Relaxed structures from a DFT study of an adlayer of SiCl on Si-terminated C54-TiSi2(111)

They can include metastable forms and reference structures, such as a clean host or a free molecule. Learned potentials proposed many of the starting structures, and made any amorphous part.

A slab (Cl12Si60Ti24), relaxed in rev-vdW-DF2 with the first 30 atoms held:
96
Lattice="11.8869 0 0 -3.2621 11.4608 0 0 0 25" pbc="T T F"
Si 0.07 2.651 6
Si 6.014 2.651 6
Si 2.945 6.471 6
Si 8.889 6.471 6
Si -0.123 10.292 6
Si 5.82 10.292 6
Si 3.042 1.896 6.934
Si 8.986 1.896 6.934
Si -0.026 5.716 6.934
Si 5.917 5.716 6.934
Si 2.849 9.536 6.934
Si 8.792 9.536 6.934
Ti 5.072 0.384 7.256
Ti 11.016 0.384 7.256
Ti 2.004 4.204 7.256
Ti 7.947 4.204 7.256
Ti -1.065 8.024 7.256
Ti 4.879 8.024 7.256
Ti -0.968 3.448 8.19
Ti 4.975 3.448 8.19
Ti 1.907 7.269 8.19
Ti 7.85 7.269 8.19
Ti -1.162 11.089 8.19
Ti 4.782 11.089 8.19
Si 1.062 1.936 8.512
Si 7.005 1.936 8.512
Si 3.937 5.757 8.512
Si 9.88 5.757 8.512
Si 0.868 9.577 8.512
Si 6.812 9.577 8.512
Si 3.997 1.218 9.421
Si 9.928 1.215 9.427
Si 0.92 5.022 9.439
Si 6.881 5.023 9.446
Si -2.115 8.835 9.404
Si 3.82 8.837 9.409
Si 2.923 3.468 9.742
Si 8.869 3.459 9.745
Si -0.158 7.261 9.732
Si 5.794 7.263 9.724
Si 2.701 11.086 9.675
Si 8.655 11.088 9.687
Si -0.033 2.684 10.627
Si 5.93 2.668 10.641
Si 8.794 6.517 10.606
Si 5.734 10.312 10.632
Si 2.907 6.501 10.669
Si -0.216 10.321 10.659
Ti 1.805 8.771 10.938
Ti 7.734 8.791 10.884
Ti 2.003 1.181 11.048
Ti 7.963 1.147 11.109
Ti -1.052 5.013 11.083
Ti 4.951 5 11.143
Ti 10.882 0.326 11.902
Ti 4.981 0.376 11.919
Ti 1.873 4.129 11.987
Ti 7.816 4.133 11.988
Ti 4.819 8.03 11.967
Si 3.674 10.253 11.972
Ti -1.086 7.993 12.053
Si -2.24 10.248 12.095
Si 3.959 2.68 12.167
Si 9.921 2.699 12.186
Si 0.932 6.472 12.172
Si 6.935 6.611 12.225
Si 9.327 6.011 13.022
Si 0.726 9.821 13.012
Si 0.636 2.034 13.082
Si 3.525 5.878 13.084
Si 6.669 2.018 13.203
Si 6.892 9.544 13.162
Si 2.731 0.371 13.456
Si 8.834 0.43 13.524
Si -0.23 4.295 13.642
Si 5.636 4.32 13.638
Si 8.836 8.286 13.838
Si -2.76 11.403 14.183
Si 3.436 3.853 14.326
Si 9.409 4.016 14.265
Si 0.575 7.892 14.278
Si 4.724 9.464 14.254
Si 3.144 11.396 14.296
Si 2.974 7.772 14.415
Cl 3.426 1.164 15.297
Cl 6.302 5.493 15.26
Cl 9.45 1.192 15.385
Cl 0.396 5.268 15.448
Cl 8.764 7.667 15.835
Cl 5.689 9.375 16.13
Cl 0.043 8.543 16.199
Cl -2.907 11.085 16.222
Cl 9.093 4.146 16.324
Cl 3.213 3.998 16.395
Cl 3.245 7.277 16.419
Cl 2.83 11.292 16.356

A slab (Cl14Si62Ti24), relaxed in rev-vdW-DF2 with the first 30 atoms held:
100
Lattice="11.8869 0 0 -3.2621 11.4608 0 0 0 25" pbc="T T F"
Si 0.07 2.651 6
Si 6.014 2.651 6
Si 2.945 6.471 6
Si 8.889 6.471 6
Si -0.123 10.292 6
Si 5.82 10.292 6
Si 3.042 1.896 6.934
Si 8.986 1.896 6.934
Si -0.026 5.716 6.934
Si 5.917 5.716 6.934
Si 2.849 9.536 6.934
Si 8.792 9.536 6.934
Ti 5.072 0.384 7.256
Ti 11.016 0.384 7.256
Ti 2.004 4.204 7.256
Ti 7.947 4.204 7.256
Ti -1.065 8.024 7.256
Ti 4.879 8.024 7.256
Ti -0.968 3.448 8.19
Ti 4.975 3.448 8.19
Ti 1.907 7.269 8.19
Ti 7.85 7.269 8.19
Ti -1.162 11.089 8.19
Ti 4.782 11.089 8.19
Si 1.062 1.936 8.512
Si 7.005 1.936 8.512
Si 3.937 5.757 8.512
Si 9.88 5.757 8.512
Si 0.868 9.577 8.512
Si 6.812 9.577 8.512
Si 3.971 1.199 9.403
Si 9.915 1.199 9.403
Si 0.941 5.053 9.386
Si 6.885 5.053 9.385
Si -2.156 8.88 9.417
Si 3.787 8.88 9.417
Si 2.897 3.463 9.723
Si 8.841 3.463 9.723
Si -0.182 7.298 9.653
Si 5.762 7.298 9.654
Si 2.723 11.136 9.787
Si 8.667 11.136 9.787
Si 0.11 2.766 10.62
Si 6.054 2.767 10.622
Si 2.886 6.51 10.609
Si 8.829 6.51 10.609
Si -0.17 10.338 10.698
Si 5.773 10.338 10.698
Ti -1.07 4.974 10.925
Ti 4.873 4.975 10.922
Ti 2.007 1.162 11.05
Ti 7.95 1.162 11.05
Ti 1.835 8.8 11.084
Ti 7.779 8.8 11.085
Si 0.857 6.473 11.893
Si 6.8 6.471 11.894
Ti -1.203 7.913 11.922
Ti 4.74 7.913 11.922
Si 4.056 2.76 11.97
Si 9.999 2.756 11.971
Ti 1.97 4.217 12.061
Ti 7.915 4.216 12.063
Ti 4.937 0.346 12.178
Ti 10.881 0.344 12.176
Si -2.121 10.338 12.158
Si 3.822 10.338 12.157
Si 0.556 2.196 13.07
Si 6.499 2.197 13.073
Si 4.139 5.672 13.234
Si 10.079 5.679 13.236
Si 0.501 9.375 13.152
Si 6.445 9.378 13.151
Si 2.648 8.132 13.486
Si 8.59 8.132 13.486
Si 2.861 1.893 13.741
Si 8.805 1.902 13.749
Si 0.034 4.373 14.08
Si 5.976 4.37 14.09
Si 1.93 5.887 14.248
Si 7.871 5.886 14.25
Si -0.1 7.329 14.302
Si 5.845 7.333 14.301
Si 0.626 0.145 14.374
Si 6.563 0.143 14.376
Si -0.262 11.11 14.47
Si 5.675 11.114 14.467
Cl 2.941 9.121 15.377
Cl 8.887 9.12 15.376
Cl 3.023 2.675 15.663
Cl 8.962 2.675 15.674
Cl -0.099 3.971 16.111
Cl 5.845 3.975 16.122
Cl 2.581 5.865 16.243
Cl 8.525 5.868 16.245
Cl 0.243 0.71 16.345
Cl 6.184 0.712 16.347
Cl -0.405 7.48 16.339
Cl 5.537 7.482 16.338
Cl 0.071 10.78 16.481
Cl 6.013 10.781 16.477

A slab (Cl14Si62Ti24), relaxed in rev-vdW-DF2 with the first 30 atoms held:
100
Lattice="11.8869 0 0 -3.2621 11.4608 0 0 0 25" pbc="T T F"
Si 0.07 2.651 6
Si 6.014 2.651 6
Si 2.945 6.471 6
Si 8.889 6.471 6
Si -0.123 10.292 6
Si 5.82 10.292 6
Si 3.042 1.896 6.934
Si 8.986 1.896 6.934
Si -0.026 5.716 6.934
Si 5.917 5.716 6.934
Si 2.849 9.536 6.934
Si 8.792 9.536 6.934
Ti 5.072 0.384 7.256
Ti 11.016 0.384 7.256
Ti 2.004 4.204 7.256
Ti 7.947 4.204 7.256
Ti -1.065 8.024 7.256
Ti 4.879 8.024 7.256
Ti -0.968 3.448 8.19
Ti 4.975 3.448 8.19
Ti 1.907 7.269 8.19
Ti 7.85 7.269 8.19
Ti -1.162 11.089 8.19
Ti 4.782 11.089 8.19
Si 1.062 1.936 8.512
Si 7.005 1.936 8.512
Si 3.937 5.757 8.512
Si 9.88 5.757 8.512
Si 0.868 9.577 8.512
Si 6.812 9.577 8.512
Si 4.007 1.209 9.433
Si 9.957 1.203 9.428
Si 0.914 5.009 9.441
Si 6.852 5.009 9.406
Si -2.14 8.857 9.412
Si 3.796 8.865 9.398
Si 5.76 7.287 9.617
Si -0.158 7.273 9.665
Si 2.721 11.082 9.713
Si 2.927 3.457 9.758
Si 8.841 3.461 9.753
Si 8.705 11.112 9.751
Si 5.879 2.661 10.625
Si 2.87 6.49 10.618
Si 8.874 6.524 10.637
Si -0.255 10.294 10.633
Si 5.761 10.318 10.666
Si 0.036 2.697 10.759
Ti 7.953 1.156 10.973
Ti 4.852 4.963 11.016
Ti 1.808 8.777 10.988
Ti 2.071 1.177 11.12
Ti -1.088 4.962 11.102
Ti 7.793 8.815 11.106
Si 6.788 6.518 11.824
Ti 4.763 7.991 11.818
Ti 10.886 0.336 11.934
Ti -1.167 8.015 11.88
Ti 5.014 0.305 11.984
Ti 1.99 4.249 12.022
Si 0.815 6.466 11.982
Si 9.835 2.628 12.108
Si 3.821 10.319 12.119
Ti 7.86 4.208 12.191
Si -2.146 10.369 12.242
Si 4.055 2.696 12.287
Si 6.606 2.136 13
Si 0.618 9.547 13.048
Si 0.853 1.988 13.099
Si 6.373 9.441 13.144
Si 4.017 6.031 13.206
Si 2.73 8.233 13.349
Si 2.809 0.226 13.44
Si 10.092 6.068 13.399
Si 8.619 8.196 13.481
Si 5.65 4.308 13.635
Si 6.547 0.172 14.245
Si 7.703 5.914 14.189
Si 10.59 1.472 14.309
Si 1.892 5.998 14.284
Si 5.793 7.368 14.272
Si 0.022 7.647 14.323
Si 9.048 3.3 14.53
Si 5.649 11.25 14.451
Si 1.023 3.766 14.615
Si -1.055 4.658 15.224
Cl 3.02 9.127 15.25
Cl 8.714 9.218 15.311
Cl 2.527 0.056 15.471
Cl 5.188 3.871 15.612
Cl 5.701 0.532 16.124
Cl 2.13 3.082 16.215
Cl 8.139 5.884 16.244
Cl 11.382 1.33 16.251
Cl 8.162 2.642 16.309
Cl 2.4 6.185 16.328
Cl 5.425 7.46 16.306
Cl -0.333 8.14 16.302
Cl 5.757 10.694 16.459
Cl -0.854 4.948 17.257

A slab (Cl14Si62Ti24), relaxed in rev-vdW-DF2 with the first 30 atoms held:
100
Lattice="11.8869 0 0 -3.2621 11.4608 0 0 0 25" pbc="T T F"
Si 0.07 2.651 6
Si 6.014 2.651 6
Si 2.945 6.471 6
Si 8.889 6.471 6
Si -0.123 10.292 6
Si 5.82 10.292 6
Si 3.042 1.896 6.934
Si 8.986 1.896 6.934
Si -0.026 5.716 6.934
Si 5.917 5.716 6.934
Si 2.849 9.536 6.934
Si 8.792 9.536 6.934
Ti 5.072 0.384 7.256
Ti 11.016 0.384 7.256
Ti 2.004 4.204 7.256
Ti 7.947 4.204 7.256
Ti -1.065 8.024 7.256
Ti 4.879 8.024 7.256
Ti -0.968 3.448 8.19
Ti 4.975 3.448 8.19
Ti 1.907 7.269 8.19
Ti 7.85 7.269 8.19
Ti -1.162 11.089 8.19
Ti 4.782 11.089 8.19
Si 1.062 1.936 8.512
Si 7.005 1.936 8.512
Si 3.937 5.757 8.512
Si 9.88 5.757 8.512
Si 0.868 9.577 8.512
Si 6.812 9.577 8.512
Si 3.983 1.208 9.405
Si 9.906 1.204 9.397
Si 0.912 5.033 9.381
Si 6.849 5.054 9.374
Si -2.144 8.862 9.408
Si 3.787 8.872 9.422
Si 2.89 3.47 9.746
Si 8.825 3.483 9.727
Si -0.172 7.288 9.663
Si 5.766 7.309 9.656
Si 8.667 11.102 9.75
Si 2.72 11.12 9.752
Si 0.083 2.715 10.648
Si 6.015 2.761 10.585
Si 2.895 6.504 10.63
Si 8.86 6.504 10.626
Si -0.159 10.325 10.671
Si 5.759 10.329 10.687
Ti 2.033 1.149 11.015
Ti 7.932 1.161 11
Ti -1.091 4.924 10.952
Ti 4.866 4.971 10.978
Ti 7.78 8.783 11.027
Ti 1.826 8.773 11.097
Si 9.909 2.609 11.926
Si 0.83 6.415 11.899
Si 6.806 6.487 11.868
Ti -1.179 7.93 11.92
Ti 4.779 7.976 11.914
Ti 4.967 0.322 12.07
Ti 10.966 0.305 12.09
Si 4.076 2.727 12.099
Si -2.088 10.31 12.12
Ti 1.954 4.158 12.152
Ti 7.938 4.202 12.162
Si 3.779 10.312 12.163
Si 6.459 2.284 12.995
Si 0.478 2.227 13.094
Si 0.512 9.457 13.142
Si 6.497 9.537 13.087
Si 10.103 5.749 13.233
Si 4.049 5.863 13.236
Si 8.589 8.166 13.435
Si 2.652 8.066 13.486
Si 2.763 2.171 13.996
Si 5.921 4.526 13.993
Si 6.688 0.258 14.145
Si 9.089 0.278 14.13
Si 7.883 5.939 14.249
Si 0.56 0.081 14.309
Si 1.82 5.792 14.274
Si -0.002 7.412 14.312
Si 5.926 7.468 14.269
Si -0.456 4.085 14.407
Si -0.325 11.282 14.374
Si 9.332 2.671 14.464
Cl 2.983 9.046 15.324
Cl 8.915 9.169 15.336
Cl 2.869 2.683 15.997
Cl 5.74 3.968 15.978
Cl 5.955 10.799 16.024
Cl 6.162 0.647 16.121
Cl 0.114 0.785 16.234
Cl 2.627 5.877 16.218
Cl 8.52 5.94 16.238
Cl 5.62 7.547 16.313
Cl -0.369 7.565 16.34
Cl 0.008 10.852 16.377
Cl 8.787 2.73 16.475
Cl -0.107 4.178 16.459

A slab (Cl14Si62Ti24), relaxed in rev-vdW-DF2 with the first 30 atoms held:
100
Lattice="11.8869 0 0 -3.2621 11.4608 0 0 0 25" pbc="T T F"
Si 0.07 2.651 6
Si 6.014 2.651 6
Si 2.945 6.471 6
Si 8.889 6.471 6
Si -0.123 10.292 6
Si 5.82 10.292 6
Si 3.042 1.896 6.934
Si 8.986 1.896 6.934
Si -0.026 5.716 6.934
Si 5.917 5.716 6.934
Si 2.849 9.536 6.934
Si 8.792 9.536 6.934
Ti 5.072 0.384 7.256
Ti 11.016 0.384 7.256
Ti 2.004 4.204 7.256
Ti 7.947 4.204 7.256
Ti -1.065 8.024 7.256
Ti 4.879 8.024 7.256
Ti -0.968 3.448 8.19
Ti 4.975 3.448 8.19
Ti 1.907 7.269 8.19
Ti 7.85 7.269 8.19
Ti -1.162 11.089 8.19
Ti 4.782 11.089 8.19
Si 1.062 1.936 8.512
Si 7.005 1.936 8.512
Si 3.937 5.757 8.512
Si 9.88 5.757 8.512
Si 0.868 9.577 8.512
Si 6.812 9.577 8.512
Si 3.99 1.214 9.413
Si 9.909 1.187 9.402
Si 0.925 5.024 9.407
Si 6.881 5.055 9.37
Si -2.135 8.875 9.408
Si 3.788 8.871 9.431
Si -0.171 7.274 9.647
Si 5.761 7.305 9.647
Si 2.892 3.458 9.727
Si 8.844 3.467 9.739
Si 2.713 11.117 9.761
Si 8.674 11.11 9.771
Si 6.033 2.776 10.602
Si 2.863 6.504 10.609
Si 8.859 6.515 10.614
Si 0.035 2.692 10.677
Si -0.17 10.328 10.677
Si 5.751 10.327 10.702
Ti 4.868 5.001 10.902
Ti 7.931 1.165 11.015
Ti -1.089 4.929 10.975
Ti 7.782 8.789 11.04
Ti 2.043 1.166 11.053
Ti 1.826 8.793 11.11
Si 0.834 6.457 11.91
Si 6.809 6.484 11.86
Ti 4.749 7.917 11.916
Ti -1.176 7.967 11.874
Si 4.093 2.825 12.019
Ti 4.947 0.358 12.084
Si 9.865 2.561 12.05
Ti 1.909 4.203 12.066
Ti 7.948 4.247 12.089
Ti 10.94 0.28 12.152
Si -2.076 10.322 12.166
Si 3.776 10.317 12.196
Si 6.414 2.358 13.036
Si 0.604 2.129 13.07
Si 6.451 9.464 13.082
Si 4.093 5.702 13.225
Si 10.152 5.871 13.217
Si 0.51 9.338 13.207
Si 8.585 8.121 13.41
Si 2.696 8.098 13.494
Si 2.889 1.735 13.682
Si 9.153 0.127 14.078
Si 6.765 0.337 14.143
Si 9.524 3.601 14.152
Si -0.058 4.179 14.217
Si 5.863 4.397 14.232
Si 1.877 5.838 14.223
Si 7.739 5.94 14.206
Si 5.863 7.472 14.312
Si 0.616 0.098 14.377
Si -0.033 7.324 14.387
Si -0.256 11.033 14.561
Cl 8.935 9.089 15.317
Cl 2.968 9.051 15.352
Cl 3.099 2.686 15.529
Cl 8.917 2.622 15.878
Cl 6.048 10.852 16.048
Cl 6.229 0.668 16.133
Cl 2.651 5.834 16.188
Cl 8.564 5.912 16.155
Cl 0.279 0.7 16.343
Cl 0.05 3.993 16.312
Cl 5.859 4.049 16.276
Cl -0.36 7.482 16.424
Cl 5.597 7.592 16.361
Cl 0.096 10.794 16.576

A slab (Cl15Si63Ti24), relaxed in rev-vdW-DF2 with the first 30 atoms held:
102
Lattice="11.8869 0 0 -3.2621 11.4608 0 0 0 25" pbc="T T F"
Si 0.07 2.651 6
Si 6.014 2.651 6
Si 2.945 6.471 6
Si 8.889 6.471 6
Si -0.123 10.292 6
Si 5.82 10.292 6
Si 3.042 1.896 6.934
Si 8.986 1.896 6.934
Si -0.026 5.716 6.934
Si 5.917 5.716 6.934
Si 2.849 9.536 6.934
Si 8.792 9.536 6.934
Ti 5.072 0.384 7.256
Ti 11.016 0.384 7.256
Ti 2.004 4.204 7.256
Ti 7.947 4.204 7.256
Ti -1.065 8.024 7.256
Ti 4.879 8.024 7.256
Ti -0.968 3.448 8.19
Ti 4.975 3.448 8.19
Ti 1.907 7.269 8.19
Ti 7.85 7.269 8.19
Ti -1.162 11.089 8.19
Ti 4.782 11.089 8.19
Si 1.062 1.936 8.512
Si 7.005 1.936 8.512
Si 3.937 5.757 8.512
Si 9.88 5.757 8.512
Si 0.868 9.577 8.512
Si 6.812 9.577 8.512
Si 3.978 1.221 9.44
Si 9.945 1.201 9.446
Si 0.891 5.017 9.424
Si 6.893 5.035 9.416
Si -2.153 8.86 9.402
Si 3.793 8.88 9.41
Si -0.178 7.308 9.638
Si 5.756 7.284 9.65
Si 2.889 3.47 9.74
Si 8.686 11.095 9.703
Si 8.878 3.45 9.785
Si 2.738 11.126 9.771
Si -0.083 2.614 10.565
Si 6.044 2.727 10.574
Si 2.917 6.519 10.606
Si 8.84 6.514 10.614
Si 5.728 10.32 10.679
Si -0.159 10.364 10.696
Ti 4.883 4.954 10.994
Ti 1.996 1.18 11.127
Ti 7.999 1.181 11.074
Ti -1.1 4.917 11.1
Ti 1.842 8.813 11.075
Ti 7.746 8.801 11.074
Si 0.851 6.51 11.828
Ti 10.915 0.345 11.895
Si 6.78 6.518 11.89
Ti -1.186 7.979 11.884
Ti 4.741 7.986 11.906
Si 4.127 2.717 12.011
Ti 7.875 4.253 12.023
Si -2.179 10.271 12.018
Ti 5.003 0.335 12.058
Ti 1.95 4.211 12.081
Si 3.802 10.325 12.218
Si 9.712 2.491 12.811
Si 0.393 2.306 12.934
Si 6.616 2.198 13.03
Si 0.51 9.477 13.148
Si 4.025 5.88 13.183
Si 9.864 5.968 13.199
Si 6.397 9.542 13.167
Si 2.626 8.129 13.477
Si 8.555 8.214 13.47
Si -0.131 4.571 13.699
Si 2.765 2.013 13.756
Si 5.851 4.404 13.777
Si 0.87 0.195 13.891
Si 1.866 5.848 14.242
Si -0.099 7.375 14.235
Si 5.833 7.402 14.246
Si 6.714 0.249 14.266
Si 7.746 5.87 14.304
Si -0.145 11.302 14.569
Si 5.738 11.194 14.753
Si 9.97 1.827 15.226
Cl 2.864 8.936 15.406
Cl 8.82 9.142 15.357
Cl 5.179 3.684 15.634
Cl -0.71 4.247 15.721
Cl 5.912 0.518 16.182
Cl 2.337 5.559 16.244
Cl 8.362 2.599 16.308
Cl 8.273 5.829 16.32
Cl 5.363 7.241 16.259
Cl -0.449 7.509 16.27
Cl -0.177 10.758 16.557
Cl 5.643 10.416 16.689
Cl 1.584 2.276 16.881
Si -0.352 1.579 17.151
Cl 8.549 11.17 17.971
Cl 10.751 2.732 18.672

A slab (Cl15Si63Ti24), relaxed in rev-vdW-DF2 with the first 30 atoms held:
102
Lattice="11.8869 0 0 -3.2621 11.4608 0 0 0 25" pbc="T T F"
Si 0.07 2.651 6
Si 6.014 2.651 6
Si 2.945 6.471 6
Si 8.889 6.471 6
Si -0.123 10.292 6
Si 5.82 10.292 6
Si 3.042 1.896 6.934
Si 8.986 1.896 6.934
Si -0.026 5.716 6.934
Si 5.917 5.716 6.934
Si 2.849 9.536 6.934
Si 8.792 9.536 6.934
Ti 5.072 0.384 7.256
Ti 11.016 0.384 7.256
Ti 2.004 4.204 7.256
Ti 7.947 4.204 7.256
Ti -1.065 8.024 7.256
Ti 4.879 8.024 7.256
Ti -0.968 3.448 8.19
Ti 4.975 3.448 8.19
Ti 1.907 7.269 8.19
Ti 7.85 7.269 8.19
Ti -1.162 11.089 8.19
Ti 4.782 11.089 8.19
Si 1.062 1.936 8.512
Si 7.005 1.936 8.512
Si 3.937 5.757 8.512
Si 9.88 5.757 8.512
Si 0.868 9.577 8.512
Si 6.812 9.577 8.512
Si 4.016 1.181 9.419
Si 9.952 1.203 9.413
Si 0.911 5.043 9.408
Si 6.841 5.024 9.38
Si -2.134 8.848 9.405
Si 3.778 8.856 9.428
Si 5.764 7.295 9.641
Si 2.875 3.468 9.673
Si -0.163 7.286 9.666
Si 2.735 11.099 9.737
Si 8.677 11.097 9.735
Si 8.833 3.466 9.777
Si 2.869 6.514 10.625
Si 8.872 6.527 10.636
Si -0.254 10.285 10.624
Si 5.729 10.287 10.644
Si 0.021 2.714 10.694
Si 6.01 2.699 10.791
Ti 7.995 1.14 11.006
Ti 2.027 1.167 10.999
Ti -1.086 4.958 11.02
Ti 4.86 4.984 10.988
Ti 7.781 8.785 11.025
Ti 1.795 8.805 11.098
Si 6.809 6.501 11.877
Ti -1.145 7.995 11.916
Ti 4.784 7.988 11.872
Ti 4.912 0.272 11.975
Ti 10.856 0.343 11.966
Si 3.922 2.688 11.983
Ti 1.935 4.262 11.958
Si 0.808 6.438 11.968
Si 9.898 2.712 12.061
Si -2.107 10.392 12.207
Si 3.821 10.359 12.206
Ti 7.833 4.184 12.399
Si 0.867 2.016 13.056
Si 6.513 9.508 13.079
Si 7.081 1.93 13.232
Si 4.086 5.926 13.232
Si 0.482 9.59 13.234
Si 10.06 5.886 13.305
Si 2.74 8.159 13.403
Si 8.622 8.163 13.377
Si 2.675 0.457 13.453
Si 8.713 0.09 13.824
Cl 4.139 2.795 14.233
Si 5.783 4.472 14.173
Si -0.027 7.365 14.247
Si 6.102 0.089 14.274
Si 10.692 1.479 14.27
Si 1.924 5.911 14.287
Si 7.771 6.064 14.281
Si 5.841 7.529 14.285
Si 9.047 3.16 14.652
Si 1.009 3.709 14.669
Si -1.066 4.586 15.262
Cl 2.842 9.144 15.316
Cl 9.027 9.481 15.272
Si -0.744 10.411 15.262
Cl 5.519 10.888 15.864
Cl 5.482 0.574 16.211
Cl 11.416 1.037 16.184
Cl 1.983 2.956 16.347
Cl 5.633 4.356 16.262
Cl 2.532 6.095 16.324
Cl 8.394 6.177 16.29
Cl 5.489 7.723 16.315
Cl -0.33 7.825 16.3
Cl 8.288 2.639 16.533
Cl -0.782 11.001 17.245
Cl -0.824 4.758 17.315

A slab (Cl15Si63Ti24), relaxed in rev-vdW-DF2 with the first 30 atoms held:
102
Lattice="11.8869 0 0 -3.2621 11.4608 0 0 0 25" pbc="T T F"
Si 0.07 2.651 6
Si 6.014 2.651 6
Si 2.945 6.471 6
Si 8.889 6.471 6
Si -0.123 10.292 6
Si 5.82 10.292 6
Si 3.042 1.896 6.934
Si 8.986 1.896 6.934
Si -0.026 5.716 6.934
Si 5.917 5.716 6.934
Si 2.849 9.536 6.934
Si 8.792 9.536 6.934
Ti 5.072 0.384 7.256
Ti 11.016 0.384 7.256
Ti 2.004 4.204 7.256
Ti 7.947 4.204 7.256
Ti -1.065 8.024 7.256
Ti 4.879 8.024 7.256
Ti -0.968 3.448 8.19
Ti 4.975 3.448 8.19
Ti 1.907 7.269 8.19
Ti 7.85 7.269 8.19
Ti -1.162 11.089 8.19
Ti 4.782 11.089 8.19
Si 1.062 1.936 8.512
Si 7.005 1.936 8.512
Si 3.937 5.757 8.512
Si 9.88 5.757 8.512
Si 0.868 9.577 8.512
Si 6.812 9.577 8.512
Si 3.978 1.221 9.441
Si 9.945 1.201 9.446
Si 0.892 5.017 9.424
Si 6.892 5.034 9.416
Si -2.152 8.86 9.403
Si 3.792 8.88 9.409
Si -0.179 7.308 9.638
Si 5.755 7.284 9.649
Si 2.889 3.47 9.74
Si 8.686 11.095 9.702
Si 8.878 3.449 9.785
Si 2.738 11.126 9.771
Si -0.084 2.614 10.563
Si 6.043 2.725 10.575
Si 2.917 6.519 10.606
Si 8.84 6.514 10.614
Si 5.726 10.32 10.678
Si -0.16 10.364 10.695
Ti 4.882 4.954 10.995
Ti 1.994 1.18 11.128
Ti 7.998 1.181 11.074
Ti -1.099 4.918 11.099
Ti 1.841 8.814 11.075
Ti 7.746 8.801 11.073
Si 0.851 6.511 11.828
Ti 10.913 0.345 11.893
Si 6.78 6.518 11.889
Ti -1.187 7.979 11.884
Ti 4.741 7.986 11.905
Si 4.128 2.716 12.014
Ti 7.875 4.253 12.022
Si -2.18 10.272 12.019
Ti 5.003 0.335 12.059
Ti 1.948 4.211 12.08
Si 3.803 10.326 12.22
Si 9.71 2.489 12.812
Si 0.389 2.308 12.933
Si 6.619 2.198 13.032
Si 0.51 9.477 13.147
Si 4.026 5.881 13.183
Si 9.862 5.969 13.197
Si 6.395 9.544 13.166
Si 2.626 8.131 13.478
Si 8.554 8.215 13.47
Si -0.13 4.576 13.696
Si 2.761 2.019 13.759
Si 5.851 4.404 13.774
Si 0.864 0.197 13.892
Si 1.867 5.849 14.243
Si -0.099 7.377 14.233
Si 5.832 7.402 14.244
Si 6.708 0.25 14.269
Si 7.745 5.872 14.303
Si -0.15 11.304 14.562
Si 5.734 11.197 14.75
Si 9.964 1.832 15.227
Cl 2.862 8.938 15.407
Cl 8.818 9.146 15.357
Cl 5.178 3.687 15.632
Cl -0.713 4.252 15.717
Cl 5.91 0.52 16.186
Cl 2.336 5.561 16.244
Cl 8.355 2.605 16.304
Cl 8.272 5.834 16.319
Cl 5.363 7.245 16.258
Cl -0.45 7.51 16.269
Cl -0.181 10.759 16.55
Cl 5.641 10.42 16.686
Cl 1.582 2.277 16.874
Si -0.356 1.583 17.147
Cl 8.542 11.177 17.976
Cl 10.751 2.743 18.664

A slab (Cl15Si63Ti24), relaxed in rev-vdW-DF2 with the first 30 atoms held:
102
Lattice="11.8869 0 0 -3.2621 11.4608 0 0 0 25" pbc="T T F"
Si 0.07 2.651 6
Si 6.014 2.651 6
Si 2.945 6.471 6
Si 8.889 6.471 6
Si -0.123 10.292 6
Si 5.82 10.292 6
Si 3.042 1.896 6.934
Si 8.986 1.896 6.934
Si -0.026 5.716 6.934
Si 5.917 5.716 6.934
Si 2.849 9.536 6.934
Si 8.792 9.536 6.934
Ti 5.072 0.384 7.256
Ti 11.016 0.384 7.256
Ti 2.004 4.204 7.256
Ti 7.947 4.204 7.256
Ti -1.065 8.024 7.256
Ti 4.879 8.024 7.256
Ti -0.968 3.448 8.19
Ti 4.975 3.448 8.19
Ti 1.907 7.269 8.19
Ti 7.85 7.269 8.19
Ti -1.162 11.089 8.19
Ti 4.782 11.089 8.19
Si 1.062 1.936 8.512
Si 7.005 1.936 8.512
Si 3.937 5.757 8.512
Si 9.88 5.757 8.512
Si 0.868 9.577 8.512
Si 6.812 9.577 8.512
Si 3.991 1.207 9.42
Si 9.928 1.198 9.409
Si 0.896 5.036 9.417
Si 6.87 5.067 9.363
Si -2.131 8.877 9.408
Si 3.765 8.854 9.437
Si 2.851 3.475 9.648
Si 5.754 7.31 9.635
Si -0.164 7.274 9.671
Si 2.745 11.112 9.707
Si 8.863 3.47 9.768
Si 8.668 11.121 9.796
Si 6.127 2.814 10.557
Si 2.835 6.496 10.62
Si 8.872 6.514 10.634
Si -0.207 10.319 10.633
Si 5.753 10.317 10.665
Si 0.027 2.692 10.76
Ti 4.851 4.992 10.935
Ti 7.978 1.166 11.031
Ti -1.097 4.929 11.037
Ti 7.791 8.782 11.042
Ti 2.055 1.173 11.106
Ti 1.786 8.798 11.165
Si 4.088 2.703 11.764
Si 6.793 6.493 11.846
Ti 5.028 0.34 11.91
Ti 4.744 7.933 11.89
Ti -1.144 8.005 11.892
Ti 1.989 4.221 11.97
Si 0.798 6.39 12.009
Ti 7.902 4.239 12.114
Ti 10.892 0.275 12.209
Si 9.914 2.622 12.244
Si -2.077 10.335 12.214
Si 3.813 10.317 12.173
Si 6.406 2.343 12.957
Si 0.776 2.004 13.149
Si 6.459 9.452 13.064
Si 4.055 5.839 13.222
Si 10.163 5.994 13.323
Si 0.36 9.694 13.258
Si 8.613 8.054 13.384
Si 3.162 1.134 13.508
Si 2.707 8.151 13.479
Si 8.854 0.08 13.958
Si 6.47 0.295 14.098
Si 5.728 4.393 14.23
Si 7.683 5.891 14.181
Si 9.108 3.455 14.347
Si 1.943 5.807 14.331
Si 0.156 7.537 14.255
Si 5.846 7.471 14.274
Si -3.015 11.38 14.507
Cl 3.737 2.826 14.731
Si 0.892 3.698 14.789
Si -0.71 10.975 14.993
Si -1.111 4.72 15.282
Cl 2.888 9.097 15.341
Cl 8.742 9.015 15.363
Cl 5.65 10.679 15.897
Cl 8.487 2.377 16.006
Cl 5.801 0.61 16.059
Cl 8.323 6.019 16.204
Cl 5.775 4.175 16.319
Cl 2.603 5.995 16.345
Cl 5.484 7.566 16.307
Cl -0.265 7.791 16.287
Cl 11.533 0.588 16.388
Cl 1.529 2.996 16.647
Cl -0.392 11.026 17.027
Cl -1.041 4.795 17.355
